Relaxed structures from a DFT study of W on Zr's site in free-standing monolayer 1T-ZrSe2

They can include metastable forms and reference structures, such as a clean host or a free molecule. Learned potentials proposed many of the starting structures, and made any amorphous part.

A slab (Se72WZr35, charge -2, net moment 2 μB), relaxed in r2SCAN+rVV10:
108
Lattice="22.7573 0 0 -11.3786 19.7084 0 0 0 19" pbc="T T F"
Se 20.944 1.05 7.912
Se 1.819 1.05 7.91
Se 5.661 1.083 7.933
Se 9.476 1.09 7.937
Se 13.287 1.09 7.938
Se 17.101 1.081 7.934
Se 0.003 4.353 7.917
Se 3.768 4.363 7.931
Se 7.579 4.378 7.923
Se 11.38 4.381 7.933
Se 15.183 4.375 7.919
Se 18.995 4.361 7.928
Se -1.883 7.655 7.932
Se 1.891 7.656 7.936
Se 5.682 7.665 7.938
Se 9.482 7.67 7.936
Se 13.277 7.669 7.931
Se 17.08 7.664 7.93
Se -3.787 10.955 7.927
Se 0.004 10.95 7.939
Se 3.795 10.956 7.937
Se 7.587 10.966 7.945
Se 11.379 10.966 7.927
Se 15.173 10.965 7.935
Se -1.896 14.24 7.941
Se 1.905 14.24 7.947
Se -5.694 14.252 7.94
Se 9.487 14.271 7.943
Se 13.273 14.271 7.939
Se -7.608 17.534 7.925
Se -3.807 17.519 7.942
Se 0.004 17.517 7.936
Se 3.813 17.518 7.948
Se 7.612 17.533 7.929
Se 11.381 17.613 7.918
Se 5.699 14.252 7.951
W 0.003 0.004 9.502
Zr 3.687 0.001 9.5
Zr 7.544 0.002 9.499
Zr 11.378 0.003 9.5
Zr 15.213 0.004 9.502
Zr 19.068 0.004 9.5
Zr -1.843 3.196 9.496
Zr 1.844 3.197 9.496
Zr 5.657 3.266 9.476
Zr 9.472 3.279 9.491
Zr 13.287 3.28 9.49
Zr 17.102 3.27 9.474
Zr -3.769 6.535 9.491
Zr 0.001 6.534 9.513
Zr 3.773 6.532 9.497
Zr 7.574 6.566 9.493
Zr 11.38 6.572 9.494
Zr 15.186 6.568 9.485
Zr -1.896 9.844 9.5
Zr 1.901 9.842 9.505
Zr -5.687 9.855 9.492
Zr 5.69 9.854 9.504
Zr 9.483 9.869 9.497
Zr 13.279 9.872 9.491
Zr -3.804 13.147 9.504
Zr 0.002 13.141 9.504
Zr 3.807 13.147 9.515
Zr -7.603 13.177 9.501
Zr 7.608 13.175 9.51
Zr 11.38 13.181 9.486
Zr -5.72 16.446 9.522
Zr -1.904 16.434 9.508
Zr 1.91 16.435 9.513
Zr 5.725 16.445 9.529
Zr -9.532 16.514 9.505
Zr 9.536 16.517 9.506
Se 0.002 2.103 11.086
Se 3.771 2.18 11.075
Se 7.571 2.195 11.057
Se 11.381 2.197 11.065
Se 15.19 2.197 11.057
Se 18.99 2.182 11.074
Se -1.892 5.446 11.057
Se 1.894 5.444 11.06
Se 5.684 5.461 11.057
Se 9.481 5.475 11.057
Se 13.282 5.476 11.053
Se 17.077 5.463 11.051
Se 0.001 8.749 11.07
Se 3.795 8.749 11.061
Se -3.792 8.75 11.053
Se 7.59 8.759 11.069
Se 11.383 8.764 11.058
Se 15.173 8.759 11.061
Se -5.696 12.049 11.058
Se -1.897 12.043 11.061
Se 1.898 12.043 11.067
Se 5.701 12.05 11.069
Se 9.495 12.058 11.065
Se 13.27 12.058 11.06
Se -7.61 15.35 11.067
Se -3.8 15.335 11.075
Se 0 15.332 11.067
Se 3.804 15.337 11.083
Se 7.617 15.352 11.073
Se 11.382 15.359 11.084
Se -5.717 18.63 11.066
Se -1.904 18.624 11.062
Se 1.907 18.625 11.065
Se 5.723 18.634 11.069
Se -9.559 18.664 11.09
Se 9.566 18.666 11.089

A slab (Se72WZr35, charge -2, net moment 4 μB), relaxed in r2SCAN+rVV10:
108
Lattice="22.7573 0 0 -11.3786 19.7084 0 0 0 19" pbc="T T F"
Se 1.822 1.055 7.915
Se 5.66 1.082 7.938
Se 9.474 1.091 7.939
Se 13.284 1.094 7.933
Se 17.101 1.083 7.932
Se 20.941 1.057 7.916
Se 0.003 4.358 7.935
Se 3.767 4.363 7.938
Se 7.578 4.375 7.934
Se 11.379 4.379 7.93
Se 15.182 4.377 7.931
Se 18.992 4.365 7.933
Se -1.883 7.652 7.943
Se 1.886 7.652 7.94
Se 5.681 7.66 7.937
Se 9.48 7.665 7.931
Se 13.281 7.667 7.935
Se 17.078 7.662 7.932
Se 0 10.945 7.929
Se -3.787 10.953 7.937
Se 3.791 10.951 7.933
Se 7.588 10.957 7.927
Se 11.381 10.961 7.927
Se 15.174 10.959 7.928
Se -1.901 14.236 7.931
Se 1.901 14.237 7.933
Se -5.693 14.252 7.94
Se 5.695 14.25 7.929
Se 9.488 14.269 7.926
Se 13.275 14.267 7.929
Se -7.605 17.533 7.933
Se -3.808 17.517 7.936
Se 0 17.519 7.933
Se 3.809 17.519 7.929
Se 7.612 17.535 7.925
Se 11.385 17.608 7.915
W 0.005 0.001 9.498
Zr 11.378 0.001 9.496
Zr 15.207 0.004 9.493
Zr 19.062 0.004 9.495
Zr -1.852 3.207 9.501
Zr 1.844 3.202 9.504
Zr 5.66 3.267 9.482
Zr 9.476 3.281 9.497
Zr 13.283 3.283 9.494
Zr 17.095 3.276 9.477
Zr -3.776 6.547 9.504
Zr -0.001 6.541 9.526
Zr 3.774 6.541 9.505
Zr 7.576 6.568 9.498
Zr 11.382 6.573 9.498
Zr 15.184 6.571 9.497
Zr -1.9 9.844 9.505
Zr 1.896 9.844 9.503
Zr -5.688 9.855 9.5
Zr 5.69 9.854 9.496
Zr 9.484 9.863 9.49
Zr 13.28 9.867 9.494
Zr -3.805 13.14 9.502
Zr -0.002 13.136 9.496
Zr 3.802 13.14 9.494
Zr -7.601 13.164 9.499
Zr 7.607 13.166 9.487
Zr 11.38 13.169 9.473
Zr -5.718 16.436 9.521
Zr -1.905 16.426 9.501
Zr 1.901 16.429 9.495
Zr 5.716 16.439 9.508
Zr 9.531 16.509 9.494
Zr 13.228 16.5 9.499
Zr -7.689 19.706 9.503
Zr -3.83 19.706 9.502
Se -0.003 2.102 11.085
Se 3.771 2.176 11.071
Se 7.571 2.192 11.064
Se 11.378 2.19 11.061
Se 15.186 2.191 11.06
Se 18.985 2.175 11.066
Se -1.894 5.443 11.071
Se 1.895 5.441 11.07
Se 5.684 5.46 11.063
Se 9.477 5.472 11.06
Se 13.279 5.474 11.065
Se 17.072 5.457 11.06
Se 0.001 8.75 11.07
Se -3.793 8.752 11.073
Se 3.793 8.752 11.066
Se 7.588 8.758 11.059
Se 11.378 8.764 11.066
Se 15.167 8.756 11.062
Se -5.696 12.048 11.069
Se -1.899 12.043 11.062
Se 1.9 12.045 11.062
Se 5.698 12.049 11.054
Se 9.491 12.057 11.055
Se 13.262 12.056 11.057
Se -7.61 15.345 11.068
Se -3.8 15.334 11.067
Se 0.002 15.331 11.064
Se 3.802 15.334 11.057
Se 7.61 15.346 11.055
Se 11.377 15.351 11.064
Se -5.72 18.628 11.066
Se -1.903 18.617 11.06
Se 1.905 18.618 11.054
Se 5.718 18.627 11.056
Se -9.559 18.653 11.085
Se 9.559 18.656 11.078

A slab (Se72WZr35, charge -2, net moment 2 μB), relaxed in r2SCAN+rVV10:
108
Lattice="22.7573 0 0 -11.3786 19.7084 0 0 0 19" pbc="T T F"
Se 1.815 1.046 7.909
Se 20.942 1.046 7.91
Se 5.658 1.078 7.933
Se 9.473 1.084 7.936
Se 13.283 1.084 7.937
Se 17.098 1.078 7.935
Se 0.001 4.355 7.918
Se 3.765 4.362 7.93
Se 7.576 4.375 7.916
Se 11.379 4.378 7.926
Se 15.183 4.374 7.917
Se 18.992 4.362 7.931
Se -1.887 7.657 7.943
Se 1.886 7.658 7.944
Se 5.677 7.665 7.936
Se 9.48 7.669 7.927
Se 13.277 7.669 7.928
Se 17.079 7.664 7.935
Se -3.787 10.954 7.943
Se 3.788 10.955 7.946
Se 7.582 10.964 7.943
Se 11.378 10.965 7.925
Se 15.174 10.964 7.942
Se 9.485 14.267 7.943
Se 13.273 14.268 7.942
Se -7.609 17.529 7.929
Se 0 17.51 7.945
Se 7.608 17.528 7.93
Se 11.38 17.607 7.917
Se 0.001 10.949 7.957
Se -5.693 14.248 7.952
Se -1.898 14.235 7.958
Se 1.9 14.235 7.96
Se 5.693 14.247 7.954
Se -3.808 17.512 7.95
Se 3.807 17.512 7.951
W 0.001 -0.002 9.499
Zr 3.685 0.001 9.5
Zr 7.544 0.001 9.502
Zr 11.379 -0.001 9.503
Zr 15.214 -0.001 9.502
Zr 19.07 -0.002 9.499
Zr 1.838 3.195 9.495
Zr 20.907 3.195 9.493
Zr 5.654 3.265 9.471
Zr 9.47 3.277 9.484
Zr 13.283 3.277 9.485
Zr 17.096 3.267 9.474
Zr -3.772 6.535 9.498
Zr 0.001 6.532 9.519
Zr 3.773 6.533 9.497
Zr 7.573 6.564 9.485
Zr 11.379 6.571 9.487
Zr 15.184 6.566 9.486
Zr -1.897 9.841 9.518
Zr 1.899 9.84 9.52
Zr -5.689 9.854 9.503
Zr 5.69 9.854 9.506
Zr 9.479 9.868 9.491
Zr 13.276 9.869 9.491
Zr -3.805 13.143 9.521
Zr 0.001 13.138 9.523
Zr 3.806 13.143 9.526
Zr -7.605 13.175 9.507
Zr 7.607 13.176 9.51
Zr 11.378 13.176 9.486
Zr -5.72 16.444 9.53
Zr -1.907 16.431 9.522
Zr 1.908 16.431 9.522
Zr 5.723 16.441 9.531
Zr -9.531 16.512 9.508
Zr 9.538 16.514 9.506
Se 9.479 5.472 11.049
Se 13.277 5.472 11.05
Se -0.001 2.099 11.081
Se 3.77 2.178 11.071
Se 7.57 2.195 11.053
Se 11.379 2.197 11.061
Se 15.188 2.195 11.055
Se 18.989 2.178 11.072
Se -1.895 5.438 11.061
Se 1.894 5.438 11.061
Se 5.685 5.458 11.053
Se 17.072 5.459 11.054
Se -3.796 8.743 11.065
Se 0 8.742 11.084
Se 3.797 8.742 11.067
Se 7.591 8.753 11.066
Se 11.379 8.759 11.053
Se 15.167 8.754 11.065
Se -5.701 12.044 11.071
Se -1.899 12.039 11.081
Se 1.899 12.039 11.084
Se 5.703 12.044 11.074
Se 9.493 12.052 11.065
Se 13.266 12.052 11.063
Se -7.614 15.347 11.073
Se -3.805 15.334 11.089
Se 0 15.332 11.082
Se 3.805 15.336 11.091
Se 7.615 15.348 11.073
Se 11.379 15.355 11.084
Se -5.721 18.63 11.068
Se -1.906 18.625 11.068
Se 1.906 18.625 11.069
Se 5.722 18.631 11.069
Se -9.562 18.662 11.091
Se 9.564 18.661 11.09

A slab (Se72WZr35, charge -2), relaxed in r2SCAN+rVV10:
108
Lattice="22.7573 0 0 -11.3786 19.7084 0 0 0 19" pbc="T T F"
Se 1.872 1.012 7.763
Se 5.67 1.087 7.906
Se 9.483 1.088 7.938
Se 3.74 4.333 7.91
Se -0.003 4.36 7.928
Se 7.575 4.371 7.913
Se 11.382 4.375 7.934
Se 15.189 4.373 7.944
Se 19.001 4.353 7.946
Se 5.662 7.657 7.934
Se 9.48 7.668 7.92
Se 13.283 7.669 7.929
Se 17.087 7.659 7.944
Se 7.578 10.974 7.938
Se 11.379 10.968 7.918
Se 15.181 10.966 7.936
Se -5.683 14.245 7.939
Se 9.487 14.302 7.937
Se 13.279 14.263 7.909
Se -7.584 17.534 7.897
Se -3.794 17.522 7.939
Se 11.406 17.717 7.946
Se 13.293 1.09 7.951
Se 17.127 1.085 7.967
Se 20.976 1.052 7.996
Se -1.878 7.647 7.965
Se 1.877 7.643 7.957
Se 0.009 10.945 7.965
Se -3.78 10.951 7.952
Se 3.782 10.952 7.957
Se -1.889 14.24 7.96
Se 1.907 14.24 7.969
Se 5.694 14.261 7.96
Se 0.008 17.517 7.962
Se 3.816 17.523 7.968
Se 7.612 17.559 7.966
Zr 5.609 3.265 9.446
Zr -9.516 16.509 9.423
Zr 7.522 0.007 9.498
Zr 11.364 0.011 9.517
Zr 15.204 0.015 9.518
Zr 3.675 0.061 9.479
W 0.169 0.285 9.503
Zr 1.748 3.026 9.499
Zr -1.785 3.217 9.524
Zr 9.452 3.278 9.49
Zr 13.292 3.284 9.499
Zr 17.131 3.272 9.51
Zr 3.724 6.449 9.5
Zr -3.753 6.519 9.514
Zr 7.549 6.556 9.465
Zr 11.369 6.567 9.483
Zr 15.19 6.563 9.489
Zr -5.673 9.845 9.499
Zr -1.887 9.826 9.521
Zr 1.905 9.817 9.539
Zr 5.672 9.824 9.5
Zr 9.474 9.869 9.471
Zr 13.278 9.871 9.481
Zr 0.004 13.129 9.528
Zr 3.812 13.14 9.533
Zr -7.588 13.172 9.496
Zr -3.801 13.154 9.518
Zr 7.608 13.177 9.503
Zr 11.379 13.191 9.463
Zr -1.909 16.436 9.527
Zr 1.91 16.436 9.533
Zr -5.731 16.472 9.503
Zr 5.736 16.451 9.546
Zr 9.56 16.558 9.504
Zr 19.06 0.014 9.584
Zr 0.026 6.493 9.556
Se 7.559 2.199 11.044
Se 5.68 5.447 11.044
Se 9.471 5.481 11.044
Se 7.593 8.751 11.045
Se 11.376 8.771 11.041
Se 9.503 12.06 11.046
Se 13.266 12.066 11.043
Se -7.624 15.375 11.044
Se 11.402 15.371 11.042
Se -9.575 18.689 11.01
Se 3.776 2.177 11.073
Se 11.372 2.203 11.063
Se 15.181 2.2 11.075
Se 18.982 2.198 11.11
Se 1.884 5.404 11.09
Se -1.889 5.452 11.1
Se 13.275 5.484 11.054
Se 17.074 5.474 11.074
Se 0.002 8.744 11.092
Se 3.802 8.73 11.066
Se -3.796 8.755 11.076
Se 15.166 8.765 11.054
Se -1.898 12.043 11.079
Se 1.905 12.041 11.086
Se 5.716 12.047 11.066
Se -5.702 12.057 11.065
Se -3.808 15.341 11.071
Se 0.003 15.336 11.084
Se 3.812 15.336 11.091
Se 7.644 15.366 11.069
Se -5.732 18.633 11.063
Se -1.911 18.628 11.07
Se 1.909 18.629 11.079
Se 5.718 18.63 11.101
Se 9.642 18.735 11.061
Se -0.057 2.124 11.237

A slab (Se72WZr35, charge -2, net moment 2 μB), relaxed in HSE06:
108
Lattice="22.7534 0 0 -11.3767 19.705 0 0 0 19" pbc="T T F"
Se 1.825 1.053 7.913
Se 5.658 1.08 7.937
Se 9.47 1.086 7.937
Se 13.28 1.086 7.934
Se 17.094 1.08 7.934
Se 20.93 1.053 7.912
Se 0 4.353 7.925
Se 3.764 4.36 7.934
Se 7.574 4.373 7.917
Se 11.375 4.377 7.927
Se 15.178 4.374 7.917
Se 18.989 4.362 7.935
Se -1.886 7.652 7.942
Se 1.885 7.651 7.939
Se 5.676 7.66 7.931
Se 9.478 7.664 7.923
Se 13.275 7.665 7.926
Se 17.077 7.661 7.935
Se -0.002 10.945 7.943
Se -3.789 10.951 7.935
Se 3.787 10.95 7.928
Se 7.581 10.96 7.93
Se 11.378 10.959 7.916
Se 15.172 10.961 7.937
Se -5.694 14.248 7.947
Se -1.901 14.234 7.945
Se 1.897 14.234 7.942
Se 5.693 14.248 7.937
Se 9.483 14.265 7.932
Se 13.272 14.266 7.936
Se -7.606 17.529 7.93
Se -3.81 17.513 7.947
Se -0.002 17.512 7.934
Se 3.807 17.513 7.94
Se 7.608 17.529 7.923
Se 11.378 17.596 7.909
Zr 3.681 -0.001 9.502
Zr 7.54 0.002 9.499
Zr 11.376 0 9.496
Zr 15.211 0 9.495
Zr 19.067 0.001 9.495
Zr -1.842 3.19 9.498
Zr 1.841 3.191 9.498
Zr 5.655 3.266 9.473
Zr 9.469 3.277 9.483
Zr 13.281 3.276 9.482
Zr 17.094 3.27 9.471
Zr -3.77 6.533 9.495
Zr 0 6.533 9.518
Zr 3.772 6.532 9.493
Zr 7.571 6.564 9.48
Zr 11.376 6.57 9.484
Zr 15.18 6.566 9.482
Zr -1.898 9.841 9.507
Zr 1.898 9.84 9.503
Zr -5.688 9.854 9.496
Zr 5.688 9.853 9.49
Zr 9.478 9.865 9.478
Zr 13.274 9.868 9.482
Zr -3.804 13.142 9.509
Zr 0 13.137 9.501
Zr 3.804 13.14 9.502
Zr -7.606 13.176 9.5
Zr 7.607 13.175 9.491
Zr 11.375 13.175 9.471
Zr -5.721 16.44 9.525
Zr -1.908 16.429 9.509
Zr 1.905 16.429 9.505
Zr 5.717 16.437 9.516
Zr 9.532 16.518 9.496
Zr 13.215 16.516 9.5
W -11.375 19.701 9.499
Se 15.184 2.193 11.047
Se 5.684 5.461 11.048
Se 9.478 5.473 11.043
Se 13.275 5.473 11.044
Se 17.07 5.459 11.048
Se 11.375 8.761 11.042
Se 5.7 12.045 11.05
Se 9.49 12.053 11.046
Se 13.261 12.052 11.049
Se 0 2.106 11.084
Se 3.771 2.178 11.071
Se 7.57 2.194 11.05
Se 11.377 2.195 11.056
Se 18.983 2.177 11.067
Se -1.894 5.443 11.058
Se 1.896 5.443 11.057
Se -3.794 8.746 11.055
Se 0.002 8.748 11.072
Se 3.796 8.747 11.051
Se 7.588 8.757 11.052
Se 15.165 8.756 11.056
Se -5.699 12.045 11.058
Se -1.896 12.041 11.062
Se 1.899 12.041 11.059
Se -7.611 15.343 11.062
Se -3.8 15.331 11.077
Se 0.002 15.327 11.061
Se 3.802 15.331 11.07
Se 7.611 15.343 11.054
Se 11.376 15.351 11.069
Se -9.551 18.65 11.091
Se -5.717 18.626 11.063
Se -1.904 18.619 11.058
Se 1.905 18.618 11.054
Se 5.716 18.624 11.057
Se 9.551 18.651 11.084

A slab (Se72WZr35, charge +2), relaxed in HSE06:
108
Lattice="22.7534 0 0 -11.3767 19.705 0 0 0 19" pbc="T T F"
Se 11.374 17.588 7.847
Se 5.629 1.106 7.944
Se -1.896 7.63 7.945
Se 1.887 7.64 7.946
Se -3.806 10.928 7.908
Se -0.002 10.94 7.899
Se 3.803 10.94 7.918
Se 15.145 10.947 7.933
Se 7.602 10.956 7.944
Se -5.711 14.222 7.894
Se -1.9 14.242 7.881
Se 1.901 14.248 7.894
Se 5.705 14.243 7.926
Se 13.238 14.276 7.938
Se -7.618 17.52 7.931
Se 0.004 17.55 7.917
Se -3.795 17.553 7.9
Se 3.804 17.554 7.932
Se 1.773 1.088 7.997
Se 9.464 1.115 7.955
Se 13.282 1.109 7.97
Se 17.119 1.087 7.992
Se 0.001 4.322 8.041
Se 19.023 4.328 8.024
Se 3.735 4.35 8.016
Se 7.566 4.373 7.986
Se 11.375 4.377 7.987
Se 15.186 4.366 7.994
Se 17.062 7.646 7.958
Se 5.693 7.66 7.956
Se 9.479 7.662 7.977
Se 13.271 7.658 7.977
Se 11.373 10.963 7.972
Se 9.498 14.302 7.982
Se 7.628 17.524 7.991
Se 20.979 1.033 8.093
W -11.253 19.489 9.212
Zr -3.779 13.132 9.436
Zr 0.003 13.131 9.44
Zr -5.637 16.408 9.411
Zr -1.882 16.417 9.447
Zr 7.621 0.022 9.507
Zr 11.387 0.014 9.524
Zr 15.161 0.024 9.539
Zr 5.666 3.313 9.55
Zr 18.957 6.547 9.521
Zr -0.011 6.606 9.517
Zr 3.8 6.576 9.505
Zr 7.592 6.574 9.54
Zr 11.38 6.561 9.542
Zr 15.165 6.564 9.542
Zr 5.674 9.843 9.51
Zr 9.487 9.843 9.537
Zr 13.262 9.843 9.535
Zr 17.077 9.824 9.503
Zr -1.903 9.861 9.47
Zr 1.896 9.864 9.471
Zr 3.782 13.141 9.457
Zr 7.562 13.089 9.487
Zr 11.362 13.132 9.544
Zr 15.191 13.072 9.477
Zr -9.374 16.324 9.548
Zr 1.879 16.423 9.468
Zr 5.636 16.429 9.468
Zr -7.506 19.689 9.512
Zr 9.472 3.298 9.551
Zr 13.276 3.293 9.554
Zr 17.085 3.291 9.56
Zr 9.362 16.362 9.645
Zr 7.559 19.693 9.594
Zr -1.846 3.296 9.701
Zr 1.849 3.356 9.705
Se -5.684 12.073 11.038
Se -1.898 12.057 11.015
Se 1.886 12.057 11.023
Se -3.8 15.33 11.006
Se -0.01 15.326 11.019
Se 3.784 15.327 11.036
Se -9.685 18.691 10.968
Se 9.702 18.698 10.959
Se 0.029 2.021 11.051
Se 3.786 2.12 11.101
Se 7.567 2.172 11.089
Se 11.37 2.18 11.098
Se 15.174 2.182 11.109
Se -1.891 5.516 11.138
Se 1.893 5.531 11.143
Se 5.668 5.48 11.099
Se 9.472 5.479 11.108
Se 13.274 5.479 11.111
Se 17.078 5.479 11.106
Se -3.787 8.78 11.059
Se -0.003 8.782 11.054
Se 3.781 8.782 11.062
Se 7.57 8.771 11.085
Se 11.375 8.77 11.101
Se 15.181 8.77 11.082
Se 5.679 12.07 11.053
Se 9.465 12.061 11.084
Se 13.29 12.062 11.072
Se 7.546 15.338 11.122
Se -7.557 15.353 11.069
Se 11.405 15.367 11.071
Se -5.728 18.578 11.054
Se -1.924 18.593 11.052
Se 1.89 18.596 11.067
Se 5.691 18.583 11.103
Se 18.959 2.156 11.153

A slab (Se72WZr35, charge +1, net moment 1 μB), relaxed in HSE06:
108
Lattice="22.7534 0 0 -11.3767 19.705 0 0 0 19" pbc="T T F"
Se 20.955 1.03 7.944
Se 1.829 1.054 7.894
Se 9.456 1.102 7.931
Se 13.268 1.096 7.916
Se 17.1 1.08 7.917
Se 0.051 4.348 7.944
Se 11.367 4.373 7.938
Se 15.175 4.371 7.921
Se 18.985 4.359 7.91
Se -1.904 7.647 7.906
Se 1.903 7.644 7.922
Se 5.684 7.636 7.931
Se 9.472 7.657 7.939
Se 13.268 7.66 7.925
Se 17.069 7.653 7.92
Se -3.801 10.941 7.906
Se -0.006 10.939 7.898
Se 3.802 10.942 7.908
Se 7.584 10.941 7.918
Se 11.374 10.955 7.923
Se 15.162 10.955 7.922
Se -5.707 14.231 7.908
Se -1.906 14.229 7.898
Se 1.899 14.232 7.896
Se 5.697 14.239 7.907
Se 9.487 14.266 7.92
Se 13.268 14.26 7.914
Se -3.805 17.529 7.923
Se 0.001 17.524 7.907
Se 3.805 17.516 7.906
Se 7.605 17.524 7.924
Se -7.585 17.573 7.947
Se 11.37 17.63 7.947
Se 5.619 1.09 7.981
Se 3.756 4.321 7.98
Se 7.561 4.364 7.967
W 0.208 0.118 9.331
Zr 7.635 0.001 9.488
Zr 15.199 0.003 9.459
Zr 9.482 3.294 9.515
Zr 13.276 3.285 9.487
Zr 17.073 3.265 9.469
Zr 20.862 3.252 9.453
Zr -0.038 6.591 9.461
Zr 3.82 6.608 9.488
Zr 7.596 6.563 9.516
Zr 11.388 6.573 9.493
Zr 15.173 6.562 9.48
Zr 18.954 6.553 9.493
Zr 17.054 9.845 9.481
Zr -1.906 9.86 9.466
Zr 1.891 9.856 9.453
Zr 5.701 9.877 9.485
Zr 9.485 9.853 9.49
Zr 13.271 9.858 9.482
Zr -3.79 13.123 9.467
Zr 0.009 13.14 9.452
Zr 3.796 13.138 9.461
Zr 15.153 13.136 9.496
Zr 7.602 13.156 9.462
Zr 11.366 13.151 9.473
Zr -5.689 16.375 9.464
Zr -1.895 16.413 9.453
Zr 1.899 16.422 9.461
Zr 5.69 16.421 9.471
Zr 13.246 16.439 9.456
Zr 9.48 16.468 9.52
Zr 0.03 19.702 9.484
Zr 7.632 19.679 9.518
Zr 5.684 3.281 9.561
Zr 1.896 3.395 9.615
Zr -7.487 19.648 9.618
Se 0.002 2.027 11.004
Se 15.188 2.178 11.035
Se 18.995 2.19 11.04
Se -1.887 5.447 11.03
Se 13.279 5.47 11.049
Se 17.069 5.457 11.039
Se -3.789 8.752 11.033
Se -0.002 8.756 11.026
Se 3.776 8.754 11.043
Se 15.168 8.755 11.042
Se -5.69 12.046 11.034
Se -1.895 12.041 11.025
Se 1.893 12.042 11.019
Se 5.687 12.047 11.032
Se 9.481 12.061 11.038
Se 13.262 12.051 11.043
Se -7.602 15.346 11.033
Se -3.793 15.324 11.027
Se 0 15.322 11.019
Se 3.795 15.327 11.026
Se 7.592 15.333 11.043
Se 11.395 15.353 11.044
Se -1.906 18.596 11.043
Se 1.902 18.606 11.03
Se 5.699 18.612 11.041
Se -9.62 18.693 11.006
Se 9.613 18.685 10.966
Se 3.773 2.178 11.101
Se 7.593 2.169 11.079
Se 11.388 2.179 11.051
Se 1.862 5.49 11.104
Se 5.675 5.489 11.079
Se 9.483 5.474 11.071
Se 7.581 8.77 11.053
Se 11.377 8.762 11.051
Se -5.689 18.572 11.106

A slab (Se72WZr35, charge +2), relaxed in HSE06:
108
Lattice="22.7534 0 0 -11.3767 19.705 0 0 0 19" pbc="T T F"
Se 1.842 1.063 7.851
Se 9.466 1.109 7.939
Se -1.919 7.636 7.918
Se 1.906 7.644 7.917
Se 5.692 7.643 7.938
Se -3.817 10.933 7.912
Se -0.005 10.938 7.886
Se 3.812 10.945 7.912
Se -5.721 14.224 7.915
Se -1.906 14.234 7.887
Se 1.906 14.238 7.898
Se 5.713 14.254 7.947
Se -3.8 17.536 7.916
Se 0.009 17.535 7.914
Se 3.825 17.528 7.948
Se 5.623 1.087 7.972
Se 13.284 1.101 7.955
Se 17.14 1.061 8.029
Se 0.018 4.34 7.983
Se 3.747 4.325 7.979
Se 19 4.328 7.98
Se 7.568 4.369 7.97
Se 11.381 4.379 7.966
Se 15.194 4.367 7.983
Se 17.064 7.646 7.956
Se 9.482 7.667 7.965
Se 13.278 7.666 7.973
Se 7.595 10.952 7.953
Se 11.378 10.975 7.981
Se 15.152 10.955 7.954
Se 9.485 14.311 8.027
Se 13.246 14.288 7.97
Se -7.605 17.55 7.971
Se 20.955 1.013 8.074
Se 7.646 17.552 8.056
Se 11.344 17.637 8.056
W 0.203 0.094 9.203
Zr -0.022 6.619 9.45
Zr 1.894 9.865 9.448
Zr 0.01 13.142 9.437
Zr -5.653 16.378 9.443
Zr -1.885 16.413 9.449
Zr 7.651 0.013 9.49
Zr 11.407 0.002 9.507
Zr 15.18 0.013 9.516
Zr 9.486 3.299 9.53
Zr 13.273 3.291 9.532
Zr 3.834 6.618 9.489
Zr 7.6 6.567 9.528
Zr 11.386 6.574 9.525
Zr 15.165 6.559 9.54
Zr 18.931 6.576 9.522
Zr 9.485 9.849 9.531
Zr 17.055 9.846 9.518
Zr -1.901 9.87 9.455
Zr 5.702 9.877 9.505
Zr 13.261 9.854 9.539
Zr -3.779 13.125 9.454
Zr 3.789 13.13 9.469
Zr 7.598 13.137 9.513
Zr 15.163 13.104 9.517
Zr 1.889 16.423 9.47
Zr 5.656 16.404 9.521
Zr -1.901 3.34 9.584
Zr 5.692 3.289 9.551
Zr 17.067 3.26 9.556
Zr 1.905 3.426 9.633
Zr 11.353 13.149 9.553
Zr -9.431 16.382 9.564
Zr -7.453 19.646 9.617
Zr 9.416 16.444 9.728
Zr 7.581 19.642 9.728
Se 0.036 1.957 10.97
Se -0.001 8.765 11.024
Se 3.767 8.753 11.048
Se -1.893 12.044 11.015
Se 1.883 12.042 11.019
Se -3.789 15.323 11.023
Se -0.006 15.315 11.02
Se -1.913 18.591 11.049
Se -9.661 18.755 10.969
Se 3.767 2.169 11.088
Se 7.584 2.171 11.081
Se 11.377 2.178 11.078
Se 15.172 2.178 11.101
Se 19.002 2.219 11.144
Se -1.862 5.484 11.093
Se 1.866 5.505 11.115
Se 5.672 5.483 11.081
Se 9.476 5.472 11.091
Se 13.272 5.471 11.097
Se 17.079 5.477 11.096
Se -3.773 8.762 11.055
Se 7.573 8.764 11.077
Se 11.373 8.759 11.096
Se 15.178 8.764 11.086
Se 5.666 12.038 11.06
Se -5.678 12.061 11.054
Se 9.471 12.051 11.099
Se 13.282 12.055 11.092
Se 3.774 15.315 11.055
Se 7.534 15.299 11.149
Se -7.563 15.357 11.083
Se 11.428 15.352 11.133
Se -5.68 18.569 11.107
Se 1.882 18.594 11.061
Se 5.643 18.581 11.149
Se 9.618 18.684 11.081
